Relaxed point defects in AgAu2Sc3O6 (C2/m)

Each is one defect in a periodic cell, named by the atoms that it adds and removes. Nearby atoms may have rearranged, and its site needn't be the most stable one. Unless it was free, the lattice is the bulk crystal's, which may come from another functional.

O in place of one Ag atom (Ag4Au10O31Sc15, charge -3), relaxed in r2SCAN:
60
Lattice="-7.4363 0 6.139 0 9.659 0 -6.5124 4.8295 -6.1441" pbc="T T T"
O -6.463 4.834 -4.055
O -6.517 8.062 -4.13
O -6.504 11.254 -4.128
Sc -7.391 6.386 -3.155
Sc -4.604 8.071 -3.158
Sc -7.389 12.934 -3.173
Sc -10.193 4.831 -3.089
Sc -4.658 4.83 -3.122
Sc -10.194 8.076 -3.078
Sc -10.196 11.243 -3.087
Sc -4.602 11.25 -3.136
Sc -7.413 9.659 -3.011
O -2.79 4.825 -2.189
O -5.57 3.2 -2.076
O -8.359 4.823 -2.132
O -11.116 6.454 -2.077
O -5.566 6.465 -2.079
O -5.542 9.658 -2.122
O -11.118 12.865 -2.079
O -2.883 1.868 -2.043
O -2.903 7.78 -2.044
O -8.314 8.03 -2.002
O -11.139 9.66 -2.045
O -8.316 11.295 -2.013
O -1.799 9.644 -0.53
Au -11.149 6.439 -0.063
Ag -5.485 9.665 -0.051
Au -11.159 12.874 -0.064
Au -2.876 1.91 0.036
Au -5.557 3.233 -0.023
Ag -8.257 4.844 -0.04
Ag -2.846 4.821 -0.027
Au -5.557 6.431 -0.027
Au -2.891 7.738 0.034
Au -8.336 11.277 0.037
Au -8.337 8.05 0.05
Ag -11.033 9.669 0.077
O -11.171 3.227 1.948
O -11.167 6.43 1.949
O -5.545 3.257 2.036
O -5.553 6.407 2.032
O -5.462 9.661 2.013
O -2.781 1.663 2.076
O -8.282 4.832 2.054
O -8.365 8.041 2.089
O -2.782 8 2.07
O -8.35 11.287 2.072
O -2.716 4.83 2.154
O -11.024 9.663 2.192
Sc -6.495 1.56 3.021
Sc -9.285 3.245 2.985
Sc -9.285 6.409 3.002
Sc -6.494 8.103 3.018
Sc -6.476 4.829 3.115
Sc -9.233 9.653 3.72
O -7.192 9.661 3.99
O -7.42 3.203 4.084
O -7.414 6.456 4.086
Au -7.435 3.219 6.116
Au -7.42 6.438 6.118

O in place of one Ag atom (Ag4Au10O31Sc15, charge -2, atomic moments summing to 0.9 μB), relaxed in r2SCAN:
60
Lattice="-7.4363 0 6.139 0 9.659 0 -6.5124 4.8295 -6.1441" pbc="T T T"
O -6.455 4.829 -4.051
O -6.497 8.062 -4.131
O -6.494 11.256 -4.131
Sc -7.388 6.387 -3.166
Sc -7.389 12.931 -3.165
Sc -4.653 4.831 -3.107
Sc -4.604 8.068 -3.139
Sc -4.606 11.255 -3.136
Sc -10.191 8.075 -3.043
Sc -7.413 9.659 -3.026
Sc -10.192 11.241 -3.044
O -2.771 4.827 -2.173
O -5.56 3.195 -2.059
O -8.366 4.828 -2.147
O -11.113 6.44 -2.072
O -5.559 6.468 -2.061
O -5.544 9.661 -2.123
O -11.116 12.878 -2.075
O -2.848 1.855 -2.046
O -2.852 7.804 -2.042
O -8.306 8.026 -2.009
O -11.142 9.657 -2.038
O -8.31 11.29 -2.009
O -2.019 9.661 -0.498
Ag -8.296 4.833 -0.058
Au -11.145 6.439 -0.053
Au -11.151 12.881 -0.055
Au -2.862 1.935 0.008
Au -5.554 3.225 -0.013
Ag -2.767 4.826 -0.025
Au -5.553 6.431 -0.016
Au -2.872 7.722 0.014
Au -8.337 8.052 0.042
Ag -5.552 9.661 -0.043
Au -13.915 11.262 -0.03
Au -8.336 11.268 0.041
Ag -11.029 9.665 0.086
O -2.781 1.677 2.046
O -11.162 3.229 1.961
O -5.533 3.238 2.034
O -8.273 4.833 2.034
O -11.162 6.434 1.963
O -5.534 6.421 2.031
O -2.781 7.983 2.049
O -5.489 9.661 2.029
O -2.731 4.83 2.135
O -8.365 8.057 2.081
O -8.357 11.264 2.079
O -11.008 9.662 2.207
Sc -6.5 1.555 3.048
Sc -9.27 3.254 2.966
Sc -9.272 6.407 2.976
Sc -6.5 8.104 3.04
Sc -3.682 9.659 3.029
Sc -6.466 4.828 3.099
Sc -9.255 9.659 3.617
O -7.261 9.658 4.024
O -7.412 3.212 4.08
O -7.407 6.447 4.08
Au -7.41 3.23 6.114

O in place of one Sc atom (Ag5Au10O31Sc14, charge -1), loosely relaxed in r2SCAN:
60
Lattice="-7.4363 0 6.139 0 9.659 0 -6.5124 4.8295 -6.1441" pbc="T T T"
Au -6.513 11.276 -6.131
O -6.389 8.171 -4.205
O -6.505 11.247 -4.104
O -6.603 4.854 -3.933
O -7.463 5.745 -3.105
Sc -10.191 8.024 -3.052
Sc -4.695 8.02 -3.095
Sc -7.442 9.465 -3.07
Sc -4.631 11.199 -3.089
Sc -7.438 12.698 -3.066
Sc -4.634 4.856 -2.886
O -8.271 4.858 -2.213
O -2.74 4.779 -2.103
O -2.727 8.048 -2.052
O -11.206 9.644 -2.097
O -5.587 9.644 -2.088
O -2.755 11.299 -2.118
O -5.597 3.162 -2.03
O -11.143 6.384 -2.038
O -8.376 11.241 -2.041
O -11.09 12.891 -2.036
O -5.18 6.476 -1.869
O -8.49 8.158 -1.946
Au -2.928 1.649 -0.101
Ag -8.117 5.117 -0.068
Au -5.637 3.198 0.017
Ag -2.74 4.786 -0.004
Au -11.155 6.374 -0.003
Au -2.736 8.031 -0.016
Au -8.388 8.078 0.041
Ag -11.16 9.624 -0.005
Ag -5.628 9.613 0.002
Au -8.366 11.27 -0.015
Au -11.166 12.896 -0.003
Ag -0.217 0.26 0.064
Au -5.441 6.472 0.094
O -3.214 1.654 1.856
O -11.23 3.233 2.029
O -8.351 4.854 2.035
O -11.173 6.385 2.033
O -2.765 7.995 2.03
O -8.345 11.254 2.008
O -5.648 3.22 2.05
O -2.782 4.817 2.086
O -5.611 6.469 2.113
O -8.324 8.021 2.074
O -11.112 9.643 2.086
O -5.628 9.61 2.101
Sc -9.305 3.237 2.931
Sc -3.729 9.69 2.879
Sc -6.503 1.585 3.088
Sc -6.528 4.812 3.078
Sc -9.302 6.416 3.054
Sc -3.737 6.374 3.085
Sc -9.28 9.641 3.059
Sc -6.497 8.068 3.2
O -7.485 3.191 4.061
O -7.459 6.429 4.129
O -7.455 9.681 4.1
Au -7.422 3.25 6.094

O in place of one Sc atom (Ag5Au10O31Sc14, charge -3), loosely relaxed in r2SCAN:
60
Lattice="-7.4363 0 6.139 0 9.659 0 -6.5124 4.8295 -6.1441" pbc="T T T"
Ag -6.476 4.83 -6.099
O -6.348 7.832 -4.202
O -6.343 11.496 -4.202
O -6.454 4.833 -4.029
O -8.795 9.66 -3.455
Sc -10.17 4.831 -3.094
Sc -4.637 4.827 -3.106
Sc -7.399 6.486 -3.088
Sc -4.706 8.113 -3.064
Sc -4.708 11.202 -3.059
Sc -7.4 12.837 -3.086
Sc -10.106 8.096 -2.969
Sc -10.106 11.219 -2.971
O -8.36 4.831 -2.173
O -2.725 4.827 -2.211
O -11.193 9.656 -2.059
O -5.522 3.226 -2.011
O -11.132 6.423 -2.033
O -5.523 6.431 -2.011
O -2.74 7.986 -2.04
O -5.343 9.657 -1.989
O -2.737 11.332 -2.039
O -11.132 12.893 -2.038
O -8.453 7.665 -1.851
O -8.459 11.664 -1.85
Ag -2.777 4.838 -0.19
Ag -8.319 4.831 -0.08
Au -2.764 1.667 -0.01
Au -5.561 3.185 0.024
Au -11.134 6.429 0
Au -5.555 6.465 0.022
Au -13.882 7.998 -0.041
Au -2.766 7.998 -0.01
Ag -5.554 9.65 0.036
Ag -11.125 9.658 0.021
Au -13.885 11.323 -0.042
Au -11.135 12.887 -0.004
Au -8.376 7.933 0.094
Au -8.382 11.383 0.093
O -3.422 4.826 1.728
O -2.788 1.66 2.016
O -11.122 3.211 2.026
O -8.298 4.829 2.022
O -11.122 6.447 2.029
O -2.788 8.001 2.016
O -5.587 3.151 2.059
O -5.588 6.505 2.058
O -8.331 8.1 2.105
O -11.081 9.659 2.098
O -5.562 9.66 2.117
O -8.329 11.214 2.105
Sc -9.262 3.229 2.983
Sc -6.45 4.828 2.999
Sc -9.261 6.428 2.988
Sc -6.471 1.589 3.12
Sc -6.471 8.07 3.117
Sc -9.3 9.658 3.171
O -7.422 3.248 4.069
O -7.419 6.409 4.068
O -7.422 9.658 4.106

O in place of one Sc atom (Ag5Au10O31Sc14, charge -5), loosely relaxed in r2SCAN:
60
Lattice="-7.4363 0 6.139 0 9.659 0 -6.5124 4.8295 -6.1441" pbc="T T T"
Ag -6.488 4.83 -6.026
O -6.302 7.779 -4.196
O -6.294 11.552 -4.193
O -6.427 4.834 -3.957
O -8.724 9.649 -3.877
Sc -4.682 8.112 -3.057
Sc -10.196 4.823 -3.024
Sc -4.611 4.831 -3.016
Sc -7.418 6.516 -3.026
Sc -4.683 11.211 -3.046
Sc -7.416 12.811 -3.023
O -8.34 4.83 -2.115
O -11.116 9.647 -2.122
O -5.518 3.203 -1.998
O -2.714 4.831 -2.011
O -11.098 6.412 -1.982
O -5.521 6.463 -2.004
O -2.723 8.02 -2.047
O -5.298 9.66 -1.967
O -2.72 11.303 -2.047
O -11.093 12.891 -1.986
O -8.521 7.767 -1.925
O -8.513 11.55 -1.926
Ag -11.08 9.65 -0.052
Au -2.743 1.613 -0.023
Au -5.629 2.999 0.014
Ag -8.351 4.839 -0.032
Au -11.087 6.417 0.046
Au -5.634 6.655 0.005
Au -13.82 7.99 -0.034
Au -8.425 7.973 0.049
Au -2.744 8.04 -0.022
Au -13.819 11.335 -0.031
Au -8.417 11.345 0.049
Au -11.089 12.894 0.044
Ag -2.406 4.839 0.14
Ag -5.574 9.65 0.097
O -4.495 4.838 1.543
O -2.752 1.583 1.997
O -5.694 2.865 2.033
O -5.71 6.794 2.023
O -2.748 8.064 1.995
O -11.067 3.254 2.089
O -8.288 4.832 2.058
O -11.068 6.412 2.092
O -8.341 8.065 2.099
O -11.111 9.663 2.052
O -8.336 11.257 2.1
O -5.578 9.659 2.215
Sc -6.234 4.833 2.71
Sc -3.57 3.39 2.797
Sc -3.553 6.251 2.807
Sc -9.287 9.661 3.032
Sc -9.207 3.262 3.103
Sc -9.207 6.401 3.109
Sc -6.464 1.571 3.3
Sc -6.463 8.085 3.296
O -7.361 3.294 4.084
O -7.359 6.363 4.088
O -7.528 9.657 4.173

O in place of one Sc atom (Ag5Au10O31Sc14, charge -4, atomic moments summing to 0.9 μB), relaxed in r2SCAN:
60
Lattice="-7.4363 0 6.139 0 9.659 0 -6.5124 4.8295 -6.1441" pbc="T T T"
Ag -6.479 4.83 -6.051
O -6.319 7.787 -4.197
O -6.316 11.539 -4.194
O -6.438 4.833 -3.976
O -8.721 9.646 -3.76
Sc -4.692 8.11 -3.057
Sc -4.695 11.207 -3.05
Sc -10.194 4.827 -3.029
Sc -4.62 4.828 -3.023
Sc -7.417 6.501 -3.038
Sc -7.415 12.826 -3.036
O -8.354 4.832 -2.118
O -11.149 9.653 -2.132
O -5.529 3.203 -1.996
O -2.728 4.825 -2.033
O -11.117 6.439 -2.012
O -5.532 6.456 -1.999
O -2.732 8.021 -2.043
O -5.315 9.657 -1.973
O -2.73 11.298 -2.044
O -11.115 12.873 -2.017
O -8.51 7.764 -1.918
O -8.51 11.567 -1.916
Au -2.751 1.617 -0.019
Au -5.629 3.087 0.021
Ag -8.348 4.836 -0.03
Au -11.103 6.424 0.027
Au -5.634 6.561 0.018
Au -13.818 7.977 -0.035
Au -2.75 8.037 -0.019
Ag -11.078 9.654 -0.045
Au -13.812 11.345 -0.032
Au -11.103 12.892 0.022
Ag -2.244 4.839 0.142
Au -8.416 7.966 0.054
Ag -5.571 9.647 0.07
Au -8.411 11.351 0.054
O -4.1 4.853 1.45
O -2.77 1.597 2.001
O -5.678 3.011 2.047
O -5.692 6.647 2.044
O -2.766 8.059 2.001
O -11.088 3.246 2.069
O -8.312 4.831 2.068
O -11.087 6.415 2.075
O -8.34 8.058 2.099
O -11.112 9.66 2.057
O -8.336 11.256 2.097
O -5.579 9.66 2.175
Sc -6.35 4.831 2.843
Sc -3.585 3.351 2.902
Sc -3.576 6.304 2.909
Sc -9.248 3.256 3.096
Sc -9.247 6.4 3.107
Sc -9.294 9.658 3.05
Sc -6.477 1.579 3.225
Sc -6.477 8.079 3.223
O -7.376 3.288 4.084
O -7.375 6.369 4.09
O -7.495 9.657 4.144

O in place of one Au atom (Ag5Au9O31Sc15, charge -1), loosely relaxed in r2SCAN:
60
Lattice="-7.4363 0 6.139 0 9.659 0 -6.5124 4.8295 -6.1441" pbc="T T T"
O -7.021 7.37 -5.13
O -6.444 4.765 -4.068
O -6.371 8.227 -4.107
O -6.53 11.307 -4.123
Sc -7.417 6.469 -3.321
Sc -4.636 11.259 -3.16
Sc -10.235 4.85 -3.053
Sc -4.636 4.825 -3.067
Sc -7.434 12.936 -3.059
Sc -4.595 8.077 -2.99
Sc -7.449 9.712 -3.034
O -8.36 4.884 -2.16
O -2.78 4.847 -2.105
O -5.584 6.448 -2.08
O -8.34 8.029 -2.107
O -11.161 9.67 -2.111
O -5.58 9.69 -2.112
O -2.795 11.28 -2.069
O -11.162 12.856 -2.06
O -5.553 3.192 -2.049
O -11.153 6.472 -2.023
O -2.733 8.037 -2.036
O -8.383 11.311 -2.045
Ag -8.34 4.896 -0.057
Au -8.353 8.034 -0.061
Au -2.884 1.591 -0.04
Au -5.558 3.218 -0.015
Ag -2.788 4.847 -0.012
Au -11.173 6.479 0.006
Au -5.579 6.453 -0.041
Au -2.761 8.04 0.002
Ag -11.078 9.678 -0.015
Ag -5.574 9.679 -0.006
Au -8.371 11.288 -0.012
Au -11.153 12.869 -0.022
Ag -13.893 14.448 -0.028
O -2.905 1.598 2
O -11.135 3.225 2.012
O -5.55 3.222 2.014
O -8.355 4.859 2.045
O -11.167 6.474 2.039
O -5.588 6.453 2.001
O -8.369 8.052 1.988
O -2.795 8.053 2.035
O -8.377 11.263 2.014
O -2.755 4.844 2.084
O -11.116 9.647 2.082
O -5.565 9.673 2.09
Sc -9.277 6.417 3.017
Sc -3.737 6.423 3.018
Sc -6.503 8.083 3.026
Sc -6.522 1.64 3.105
Sc -9.23 3.249 3.105
Sc -3.709 3.245 3.051
Sc -6.529 4.79 3.107
Sc -9.277 9.675 3.059
O -7.422 3.221 4.006
O -7.442 9.658 4.027
O -7.433 6.466 4.084
Au -7.433 6.446 6.121

O in place of one Au atom (Ag5Au9O31Sc15, charge -3), relaxed in r2SCAN:
60
Lattice="-7.4363 0 6.139 0 9.659 0 -6.5124 4.8295 -6.1441" pbc="T T T"
O -6.331 11.399 -4.136
O -6.479 4.763 -4.044
O -6.342 7.752 -4.018
Sc -7.423 9.56 -3.605
Sc -4.654 4.75 -3.179
Sc -7.375 6.318 -3.063
Sc -7.389 12.85 -3.13
Sc -10.21 8.003 -2.962
Sc -4.649 7.994 -2.978
Sc -10.211 11.162 -2.956
Sc -4.634 11.172 -3.005
O -2.794 4.754 -2.188
O -5.64 9.602 -2.16
O -8.406 4.733 -2.112
O -8.325 7.965 -2.084
O -8.291 11.187 -2.129
O -5.537 3.162 -2.014
O -11.16 6.322 -2.045
O -5.506 6.312 -1.969
O -2.722 7.948 -2.017
O -11.248 9.577 -1.993
O -2.723 11.223 -2.018
O -11.129 12.853 -2.036
Ag -13.706 7.732 -0.057
Ag -5.647 9.57 -0.063
Au -8.343 11.177 -0.09
Au -13.755 11.441 -0.071
Au -2.741 1.564 0.015
Au -5.57 3.121 0.011
Ag -8.413 4.718 -0.034
Ag -3.139 4.72 -0.035
Au -11.147 6.364 -0.011
Au -2.759 7.935 0.01
Au -8.346 7.977 -0.047
Au -11.138 12.815 0
Au -5.551 6.369 0.053
Ag -11.194 9.594 0.078
O -1.002 4.67 0.605
O -2.779 1.572 2.046
O -11.124 3.103 2.029
O -5.537 3.122 2.037
O -8.332 4.778 2.048
O -11.128 6.406 2.02
O -2.794 7.933 2.036
O -8.361 7.97 2.003
O -5.543 9.57 2.037
O -8.388 11.183 1.96
O -5.56 6.401 2.079
O -3.012 4.755 2.193
O -11.116 9.578 2.151
Sc -9.262 3.177 3.049
Sc -6.493 4.741 3.035
Sc -3.697 9.583 2.991
Sc -6.52 1.491 3.053
Sc -9.28 6.337 3.06
Sc -6.508 8.03 3.145
Sc -9.24 9.583 3.095
O -7.407 3.109 3.965
O -7.413 6.383 4.044
O -7.436 9.61 4.012

O in place of one Au atom (Ag5Au9O31Sc15, charge -2, atomic moments summing to 0.9 μB), relaxed in r2SCAN:
60
Lattice="-7.4363 0 6.139 0 9.659 0 -6.5124 4.8295 -6.1441" pbc="T T T"
O -6.332 11.386 -4.116
O -6.492 4.763 -4.042
O -6.402 7.816 -4.048
Sc -7.413 9.595 -3.529
Sc -4.662 4.752 -3.184
Sc -7.386 6.325 -3.072
Sc -7.391 12.866 -3.097
Sc -10.207 7.988 -2.972
Sc -4.655 7.998 -3.01
Sc -10.209 11.152 -2.991
Sc -4.612 11.177 -2.982
O -2.809 4.738 -2.168
O -5.649 9.603 -2.165
O -8.407 4.741 -2.095
O -8.321 7.981 -2.081
O -8.292 11.168 -2.131
O -5.536 3.162 -2.011
O -11.159 6.324 -2.037
O -5.517 6.331 -1.997
O -2.747 7.954 -2.012
O -11.218 9.573 -2.016
O -2.716 11.218 -2.013
O -11.148 12.82 -2.04
Ag -13.786 7.708 -0.052
Ag -5.637 9.574 -0.067
Au -8.34 11.176 -0.087
Au -2.74 1.558 0.018
Au -5.579 3.12 0.015
Ag -3.149 4.686 -0.031
Ag -8.388 4.753 -0.017
Au -11.149 6.37 -0.007
Au -5.563 6.371 0.028
Au -8.347 7.975 -0.045
Au -2.78 7.951 0.017
Au -13.723 11.394 -0.017
Au -11.155 12.799 -0.011
Ag -11.134 9.569 0.064
O -0.958 4.865 0.517
O -2.782 1.559 2.047
O -11.131 3.101 2.015
O -5.54 3.119 2.041
O -11.13 6.404 2.023
O -8.375 7.941 2.007
O -2.788 7.936 2.045
O -5.531 9.569 2.032
O -8.386 11.183 1.962
O -8.335 4.783 2.068
O -5.557 6.373 2.058
O -11.119 9.584 2.144
O -2.948 4.731 2.152
Sc -9.26 3.171 3.045
Sc -6.491 4.73 3.047
Sc -3.701 9.577 3.012
Sc -6.519 1.481 3.057
Sc -9.289 6.33 3.098
Sc -6.508 8.022 3.075
Sc -9.237 9.574 3.095
O -7.41 3.101 3.983
O -7.425 9.581 3.997
O -7.391 6.386 4.089

Ag in place of one O atom (Ag6Au10O29Sc15, charge +1), loosely relaxed in r2SCAN:
60
Lattice="-7.4363 0 6.139 0 9.659 0 -6.5124 4.8295 -6.1441" pbc="T T T"
Ag -6.505 4.812 -6.105
Au -6.07 7.629 -5.035
O -6.504 11.296 -4.112
O -6.498 4.768 -4.004
Sc -4.635 4.801 -3.055
Sc -10.222 8.06 -3.05
Sc -7.48 9.699 -3.129
Sc -4.634 11.222 -3.066
Sc -7.489 6.324 -3.007
Sc -10.265 11.231 -3.011
Sc -7.442 12.868 -3.042
Sc -4.511 8.063 -2.866
O -8.412 4.787 -2.086
O -2.787 4.8 -2.073
O -8.298 8.038 -2.093
O -11.195 9.631 -2.059
O -5.643 9.611 -2.14
O -5.573 3.171 -2.016
O -11.129 6.433 -2
O -5.615 6.467 -2.04
O -2.683 8.024 -1.969
O -8.353 11.231 -2.044
O -2.764 11.292 -2.036
O -11.166 12.874 -2.033
Ag -1.142 4.089 -0.399
Au -2.772 1.627 -0.001
Au -5.615 3.129 0.011
Ag -8.407 4.828 -0.009
Au -11.109 6.434 0.04
Au -5.738 6.556 0.004
Au -8.36 8.043 -0.029
Ag -11.192 9.588 0.047
Ag -5.642 9.661 -0.019
Au -8.365 11.227 -0.012
Au -13.885 11.373 -0.003
Au -11.18 12.863 -0.003
Ag -3.494 5.072 0.053
Au -2.762 8.032 0.056
O -2.795 1.602 2.043
O -11.19 3.192 2.028
O -5.541 3.18 2.035
O -5.593 6.459 2.033
O -8.372 8.034 2.019
O -8.359 11.227 2.011
O -2.815 4.839 2.111
O -8.351 4.852 2.064
O -11.106 6.43 2.096
O -2.805 8.003 2.072
O -5.575 9.665 2.083
O -11.11 9.625 2.156
Sc -9.272 3.214 2.957
Sc -3.75 9.64 3.031
Sc -6.505 1.604 3.131
Sc -6.502 4.784 3.058
Sc -9.255 6.395 3.078
Sc -6.508 8.076 3.059
Sc -9.255 9.665 3.08
O -7.448 3.202 3.992
O -7.395 6.447 4.112
O -7.432 9.654 4.082

Ag in place of one O atom (Ag6Au10O29Sc15, charge +3), loosely relaxed in r2SCAN:
60
Lattice="-7.4363 0 6.139 0 9.659 0 -6.5124 4.8295 -6.1441" pbc="T T T"
Ag -6.524 4.928 -6.128
Au -6.515 11.152 -6.095
O -6.577 11.172 -4.061
O -6.54 4.877 -4.036
Sc -7.449 12.887 -3.181
Sc -4.659 4.801 -3.072
Sc -10.235 8.056 -3.06
Sc -4.66 11.217 -3.082
Sc -4.474 8.052 -2.98
Sc -7.535 6.277 -2.869
Sc -7.543 9.809 -2.699
O -5.618 3.173 -2.064
O -8.42 4.733 -2.053
O -2.838 4.811 -2.067
O -5.62 6.527 -2.101
O -5.607 9.557 -2.137
O -11.169 9.658 -2.116
O -11.089 6.409 -1.992
O -8.346 8.02 -2.024
O -2.724 8.038 -2.009
O -2.812 11.247 -2.004
O -8.459 11.41 -1.984
O -11.168 12.843 -2.029
Au -12.987 7.777 -0.271
Au -2.777 1.564 0.025
Au -5.589 3.164 -0.026
Ag -8.384 4.732 0.027
Ag -3.441 5.202 -0.02
Au -5.764 6.589 -0.039
Au -8.375 8.027 0.032
Au -2.783 8.07 0.01
Ag -5.578 9.631 -0.013
Ag -11.064 9.801 -0.002
Au -8.397 11.317 0.036
Au -11.204 12.845 0.001
Au -10.936 6.276 0.059
Ag -1.286 3.831 0.65
O -11.202 3.184 2.031
O -5.535 3.181 2.014
O -5.636 6.471 1.995
O -2.823 8.029 2.017
O -8.381 11.278 2.046
O -2.748 1.596 2.062
O -8.378 4.815 2.095
O -2.695 4.821 2.138
O -11.111 6.422 2.07
O -8.372 8.013 2.063
O -11.125 9.634 2.094
O -5.578 9.638 2.088
Sc -6.514 1.576 3.02
Sc -6.513 4.804 3.012
Sc -3.781 6.428 3.03
Sc -9.324 3.231 3.114
Sc -9.246 6.363 3.123
Sc -6.528 8.065 3.128
Sc -3.764 9.623 3.052
Sc -9.256 9.673 3.058
O -7.462 3.215 4.037
O -7.438 9.679 4.067
O -7.399 6.392 4.158

Ag in place of one O atom (Ag6Au10O29Sc15, charge -1), loosely relaxed in r2SCAN:
60
Lattice="-7.4363 0 6.139 0 9.659 0 -6.5124 4.8295 -6.1441" pbc="T T T"
Au -6.534 11.286 -6.105
Ag -5.377 4.449 -4.82
O -6.584 8.207 -4.186
O -6.539 11.212 -4.073
Sc -7.498 6.507 -3.331
Sc -4.688 8.048 -3.18
Sc -4.649 11.231 -3.099
Sc -7.493 12.834 -3.146
Sc -10.272 8.07 -2.993
Sc -7.458 9.653 -2.93
O -5.783 6.529 -2.381
O -8.276 4.863 -2.306
Sc -4.615 4.965 -2.225
O -5.64 3.193 -2.074
O -2.615 4.788 -2.106
O -2.828 7.999 -2.089
O -5.561 9.637 -2.075
O -11.195 9.653 -2.06
O -2.811 11.313 -2.061
O -11.067 12.897 -2.052
O -11.136 6.391 -1.994
O -8.356 7.951 -2.039
O -8.381 11.332 -2.035
Ag -8.115 4.94 -0.145
Au -2.898 7.94 -0.051
Au -10.926 12.712 -0.066
Au -3.058 1.771 -0.049
Au -5.657 3.131 0.039
Au -11.095 6.423 0.032
Au -8.294 7.981 -0.004
Ag -11.153 9.644 0.006
Ag -5.6 9.618 0.023
Au -8.311 11.267 -0.005
Ag -2.509 4.807 0.072
Ag -0.867 9.922 0.067
Au -5.072 5.925 0.164
O -2.975 1.693 1.977
O -11.048 3.023 1.953
O -8.302 4.827 1.991
O -2.832 7.996 2
O -8.332 8.052 2.031
O -8.334 11.223 2.024
O -5.609 3.171 2.111
O -11.107 6.448 2.062
O -5.58 9.632 2.126
O -11.139 9.661 2.071
O -2.752 4.785 2.213
O -5.682 6.506 2.242
Sc -9.268 3.233 2.945
Sc -9.277 6.402 2.971
Sc -3.786 6.395 2.999
Sc -3.717 9.658 3.02
Sc -6.514 1.549 3.13
Sc -6.531 4.845 3.099
Sc -9.3 9.635 3.079
Sc -6.517 8.078 3.208
O -7.454 3.184 4.077
O -7.508 9.671 4.088
O -7.503 6.452 4.158
Au -7.466 3.243 6.09

Ag in place of one O atom (Ag6Au10O29Sc15, charge -3), loosely relaxed in r2SCAN:
60
Lattice="-7.4363 0 6.139 0 9.659 0 -6.5124 4.8295 -6.1441" pbc="T T T"
Au -6.511 11.248 -6.051
O -6.618 8.244 -4.21
O -6.514 11.158 -4.03
Sc -7.554 6.494 -3.441
Sc -4.713 7.991 -3.225
Sc -7.524 12.812 -3.212
Sc -7.494 9.633 -2.918
Sc -4.677 11.216 -2.904
O -5.791 6.362 -2.642
Sc -4.569 4.815 -2.482
O -8.263 4.864 -2.46
O -8.38 7.911 -2.074
O -2.863 8.037 -2.072
O -8.396 11.302 -2.064
O -11.188 12.902 -2.122
O -5.813 3.155 -1.984
O -2.577 4.806 -2.043
O -11.187 6.426 -1.991
O -5.606 9.525 -2.042
O -11.184 9.641 -1.99
O -2.761 11.234 -2.039
Au -3.047 1.714 -0.05
Au -0.072 3.25 -0.069
Ag -7.741 5.213 -0.144
Au -10.014 3.66 -0.012
Au -5.056 5.987 -0.014
Au -8.336 7.997 -0.023
Au -2.909 7.975 -0.037
Ag -5.666 9.588 0.037
Au -8.328 11.154 -0.023
Ag -0.749 0.294 0.149
Au -5.701 3.148 0.084
Ag -2.568 4.769 0.087
Au -11.115 6.412 0.058
Ag -11.158 9.622 0.063
Ag -12.585 13.644 0.808
O -3.064 1.693 1.967
O -8.364 8.049 2.017
O -2.888 7.956 2.004
O -8.361 11.189 2.022
O -5.65 3.202 2.139
O -8.241 4.942 2.126
O -11.042 6.428 2.092
O -11.198 9.696 2.112
O -5.605 9.68 2.112
O -2.805 4.793 2.204
O -5.694 6.433 2.245
O -11.32 3.233 2.45
Sc -9.323 3.294 2.754
Sc -3.803 3.242 3.139
Sc -9.26 6.428 3.079
Sc -3.852 6.426 3.089
Sc -6.507 8.078 3.148
Sc -9.316 9.637 3.082
Sc -3.759 9.625 3.102
Sc -6.559 1.551 3.156
Sc -6.556 4.856 3.206
O -7.536 3.159 4.064
O -7.525 9.657 4.082
O -7.473 6.512 4.228

Ag in place of one O atom (Ag6Au10O29Sc15, charge +2, atomic moments summing to 0.9 μB), loosely relaxed in r2SCAN:
60
Lattice="-7.4363 0 6.139 0 9.659 0 -6.5124 4.8295 -6.1441" pbc="T T T"
Ag -6.516 14.433 -6.108
Au -5.978 7.551 -5.215
O -6.517 11.276 -4.105
O -6.486 4.78 -4.009
Sc -10.224 8.066 -3.064
Sc -4.635 11.221 -3.074
Sc -7.441 12.881 -3.065
Sc -4.631 4.793 -3.025
Sc -7.491 6.318 -3.015
Sc -7.506 9.739 -3.027
Sc -4.504 8.061 -2.889
O -8.404 4.799 -2.089
O -5.623 6.484 -2.056
O -8.302 8.031 -2.088
O -11.19 9.637 -2.072
O -5.635 9.599 -2.142
O -5.577 3.162 -2.016
O -2.775 4.792 -2.048
O -11.115 6.436 -1.987
O -2.693 8.027 -1.975
O -8.376 11.275 -2.023
O -2.767 11.284 -2.032
O -11.17 12.87 -2.029
Ag -1.205 4.056 -0.338
Au -2.759 1.63 -0.002
Au -5.595 3.135 0.01
Ag -8.399 4.823 -0.009
Au -11.06 6.402 0.05
Au -5.767 6.591 -0.01
Au -8.365 8.038 -0.026
Au -2.762 8.049 0.048
Ag -11.2 9.588 0.034
Ag -5.632 9.676 -0.015
Au -8.364 11.248 0.003
Au -13.889 11.321 0.01
Au -11.193 12.856 -0.003
Ag -3.516 5.139 0.068
O -2.783 1.606 2.031
O -11.193 3.197 2.024
O -5.542 3.175 2.034
O -5.609 6.465 2.018
O -8.376 8.028 2.018
O -8.352 11.232 2.018
O -8.356 4.849 2.064
O -2.789 4.844 2.116
O -11.101 6.419 2.099
O -2.806 8.018 2.06
O -11.115 9.622 2.141
O -5.575 9.67 2.09
Sc -9.267 3.214 2.966
Sc -3.754 9.646 3.039
Sc -6.508 1.607 3.143
Sc -6.507 4.777 3.06
Sc -9.245 6.388 3.089
Sc -3.765 6.409 3.106
Sc -6.512 8.078 3.063
Sc -9.253 9.665 3.067
O -7.455 3.209 4.015
O -7.394 6.437 4.128
O -7.437 9.65 4.082
